Relaxed structures from a DFT study of an O vacancy near the interface of SiO2 on the polar faces of 4H-SiC

They can include metastable forms and reference structures, such as a clean host or a free molecule. Learned potentials proposed many of the starting structures, and made any amorphous part.

A reaction's end (C91H10O62Si120), relaxed in HSE06:
283
Lattice="11.0972 0 0 -0.4268 11.089 0 -0.8096 0.6209 25.9901" pbc="T T T"
C 4.054 4.641 0.546
C 4.927 1.63 0.662
C 9.984 3.068 0.738
C 6.144 6.862 0.72
C 3.154 7.622 0.669
C 8.262 9.036 0.713
C 10.835 0.13 0.769
C 7.935 1.031 0.778
C 1.882 2.391 0.752
C 7.02 3.889 0.803
C 1.058 5.37 0.837
C 9.204 6.05 0.792
C 0.173 8.303 0.822
C 5.292 9.815 0.796
C 2.304 10.561 0.765
Si 3.622 2.9 1.25
Si 0.602 3.621 1.326
Si 5.732 5.13 1.322
Si 2.782 5.869 1.283
Si 7.86 7.315 1.338
Si 7.018 10.321 1.302
Si 1.448 0.673 1.382
Si 6.581 2.175 1.384
Si 8.73 4.322 1.396
Si -0.208 6.588 1.447
Si 4.867 8.088 1.352
Si 1.883 8.826 1.369
Si 9.972 9.513 1.384
Si 4.021 11.043 1.372
Si 9.623 1.383 1.494
C 3.617 2.903 3.174
C 0.615 3.627 3.23
C 5.73 5.118 3.218
C 2.784 5.859 3.196
C 7.88 7.32 3.229
C 4.879 8.079 3.235
C 7.029 10.316 3.209
C 1.464 0.679 3.262
C 9.599 1.404 3.33
C 6.585 2.158 3.261
C 8.735 4.362 3.267
C -0.224 6.587 3.303
C 1.902 8.815 3.251
C 9.995 9.534 3.265
C 4.029 11.04 3.251
Si 2.338 4.133 3.829
Si 6.595 8.574 3.843
Si 6.165 0.433 3.874
Si 3.18 1.185 3.863
Si 0.209 1.915 3.91
Si 8.295 2.642 3.897
Si 5.304 3.395 3.861
Si 10.446 4.854 3.889
Si 7.442 5.599 3.861
Si 4.465 6.352 3.865
Si 1.498 7.081 3.873
Si 9.582 7.813 3.893
Si 3.606 9.313 3.879
Si 0.614 10.037 3.887
Si 8.724 10.764 3.902
C 2.34 4.129 5.739
C 6.593 8.57 5.741
C 6.167 0.421 5.763
C 3.183 1.178 5.764
C 0.201 1.908 5.789
C 8.295 2.639 5.775
C 5.31 3.388 5.757
C 10.445 4.855 5.77
C 7.445 5.601 5.752
C 4.463 6.352 5.756
C 1.494 7.081 5.762
C 9.583 7.816 5.775
C 3.608 9.309 5.771
C 0.62 10.038 5.779
C 8.724 10.764 5.781
Si 1.479 0.677 6.404
Si 9.58 1.404 6.385
Si 6.584 2.143 6.383
Si 3.61 2.898 6.393
Si 0.639 3.635 6.384
Si 8.73 4.367 6.375
Si 5.734 5.117 6.374
Si 2.764 5.849 6.39
Si -0.217 6.585 6.374
Si 7.866 7.333 6.368
Si 4.889 8.075 6.384
Si 1.907 8.806 6.397
Si 10.009 9.54 6.402
Si 7.016 10.284 6.399
Si 4.035 11.032 6.397
C -0.212 6.587 8.249
C 7.863 7.338 8.242
C 1.479 0.677 8.293
C 9.579 1.397 8.258
C 6.582 2.131 8.264
C 3.614 2.891 8.29
C 0.645 3.634 8.261
C 8.733 4.362 8.253
C 5.729 5.117 8.253
C 2.76 5.847 8.286
C 4.888 8.072 8.275
C 1.907 8.804 8.285
C 10.011 9.542 8.285
C 7.015 10.286 8.29
C 4.035 11.027 8.292
Si 6.994 3.862 8.84
Si 9.163 6.12 8.828
Si 7.876 0.923 8.918
Si 4.883 1.658 8.944
Si 1.91 2.407 8.928
Si 10.042 3.111 8.851
Si 4.035 4.613 8.922
Si 1.053 5.351 8.914
Si 6.166 6.837 8.894
Si 3.189 7.572 8.92
Si 0.198 8.306 8.903
Si 8.297 9.051 8.905
Si 5.309 9.791 8.927
Si 2.331 10.53 8.919
Si -0.664 11.272 8.909
C 10.054 3.096 10.711
C 6.984 3.85 10.689
C 9.163 6.124 10.674
C 7.88 0.926 10.827
C 1.909 2.413 10.832
C 4.039 4.612 10.827
C 1.053 5.345 10.821
C 6.167 6.834 10.788
C 3.194 7.571 10.824
C 0.194 8.298 10.792
C 8.296 9.049 10.798
C 5.31 9.789 10.829
C 2.327 10.529 10.805
C -0.668 11.278 10.8
C 4.881 1.654 10.871
Si 8.734 4.357 11.093
Si 1.472 0.679 11.41
Si 5.773 5.095 11.39
Si -0.257 6.564 11.397
Si 7.883 7.302 11.388
Si 1.897 8.803 11.419
Si 10.014 9.546 11.395
Si 7.021 10.283 11.441
Si 9.588 1.429 11.456
Si 6.607 2.167 11.453
Si 3.602 2.904 11.503
Si 0.604 3.624 11.459
Si 2.765 5.846 11.455
Si 4.902 8.064 11.466
Si 4.021 11.002 11.482
C 8.741 4.338 12.816
C 1.476 0.679 13.266
C 5.819 5.082 13.269
C -0.284 6.532 13.296
C 7.902 7.269 13.281
C 1.879 8.797 13.293
C 10.017 9.559 13.263
C 7.021 10.28 13.328
C 9.583 1.453 13.432
C 6.622 2.178 13.384
C 0.564 3.627 13.411
C 2.785 5.86 13.359
C 4.92 8.056 13.406
C 4.018 10.981 13.403
C 3.583 2.922 13.464
Si 10.194 4.793 13.844
Si 7.64 5.437 13.791
Si 9.597 7.814 13.843
Si 8.357 2.882 13.874
Si 4.557 6.298 13.921
Si 1.421 7.072 13.894
Si 0.618 10.046 13.882
Si 8.73 10.774 13.93
Si 6.169 0.428 13.963
Si 3.16 1.147 13.965
Si 0.224 1.873 13.994
Si 5.35 3.415 13.96
Si 2.247 4.197 14.041
Si 6.666 8.526 13.959
Si 3.556 9.215 14.034
C 8.721 4.408 15.132
H 1.261 7.142 15.341
O 4.797 6.162 15.549
O 9.543 7.941 15.472
O 0.668 10.21 15.527
O 6.056 0.43 15.579
O 2.948 1.024 15.595
O 5.514 3.629 15.59
O 6.995 8.557 15.589
O 8.736 10.508 15.56
O 0.425 1.654 15.655
O 1.994 4.482 15.658
O 3.328 8.939 15.652
Si 8.49 8.997 16.123
Si 1.524 0.538 16.219
H 8.703 4.448 16.217
Si 5.188 4.915 16.516
Si 6.215 0.734 17.14
H 10.396 1.752 17.088
Si 2.403 5.135 17.091
O 2.442 6.748 17.083
Si 3.075 8.243 17.109
O 7.445 1.76 17.312
O 3.882 4.573 17.402
O 4.885 1.447 17.743
O 6.271 5.276 17.653
O 8.753 8.93 17.691
O 4.528 8.182 17.799
O 1.209 11.48 17.821
O 10.01 1.526 17.944
O 6.065 10.394 17.861
O 2.074 9.089 18.06
O 1.515 4.594 18.329
Si 8.598 2.132 18.377
O 8.703 3.753 18.507
Si 5.576 9.06 18.641
O 8.944 6.455 18.696
Si 8.389 7.963 18.928
Si 1.471 10.307 18.937
O 6.779 8.061 19.043
Si 4.559 2.207 19.139
Si 5.878 5.027 19.245
O 3.003 2.609 19.273
O 5.494 3.471 19.404
Si 8.691 5.05 19.476
Si 1.894 3.708 19.644
H 4.826 5.917 19.726
O 0.075 9.993 19.679
O 8.161 1.422 19.765
O 4.866 9.55 19.992
O 7.221 5.218 20.13
O 2.51 10.654 20.149
O 0.54 2.982 20.153
O 4.96 1.155 20.286
O 9.061 8.549 20.259
O 9.785 4.815 20.635
Si 4.054 10.758 20.666
Si 10.089 9.651 20.827
O 2.425 4.65 20.885
Si 8.663 1.124 21.264
Si -0.51 3.549 21.255
O 9.227 10.932 21.306
O 9.551 2.412 21.7
O 0.998 6.649 21.802
O -0.258 8.977 22.101
O 7.341 0.911 22.195
Si 1.631 5.206 22.19
O 4.498 10.673 22.221
O 0.408 4.148 22.466
Si 0.107 7.572 22.788
O 9.826 6.761 23.144
Si 5.61 11.522 23.055
O 2.475 5.455 23.553
O 5.224 1.584 23.814
O 8.361 4.392 24.031
O 1.039 7.795 24.12
O 9.636 2.049 24.314
O 4.087 3.693 24.264
Si 9.353 5.698 24.28
O 5.037 5.993 24.327
O 3.867 8.16 24.306
O 6.651 8.234 24.328
O 2.236 10.034 24.323
O 6.136 10.638 24.289
O -0.037 11.338 24.34
O 2.658 1.524 24.372
O 8.686 10.389 24.36
Si 3.651 5.167 24.644
H -0.518 5.008 24.66
Si 4.086 2.189 24.764
Si 5.272 7.514 24.847
Si 2.355 8.5 24.8
Si 7.291 9.678 24.852
Si 1.464 11.305 24.912
Si 9.586 11.666 24.898
Si 8.629 3.11 25.027
O 7.341 2.103 25.383
O 8.646 6.69 25.362
H 1.021 2.993 25.645
H 6.228 4.499 25.699
H 0.275 6.073 25.743
H -0.653 8.873 25.719
H 4.457 10.44 25.693
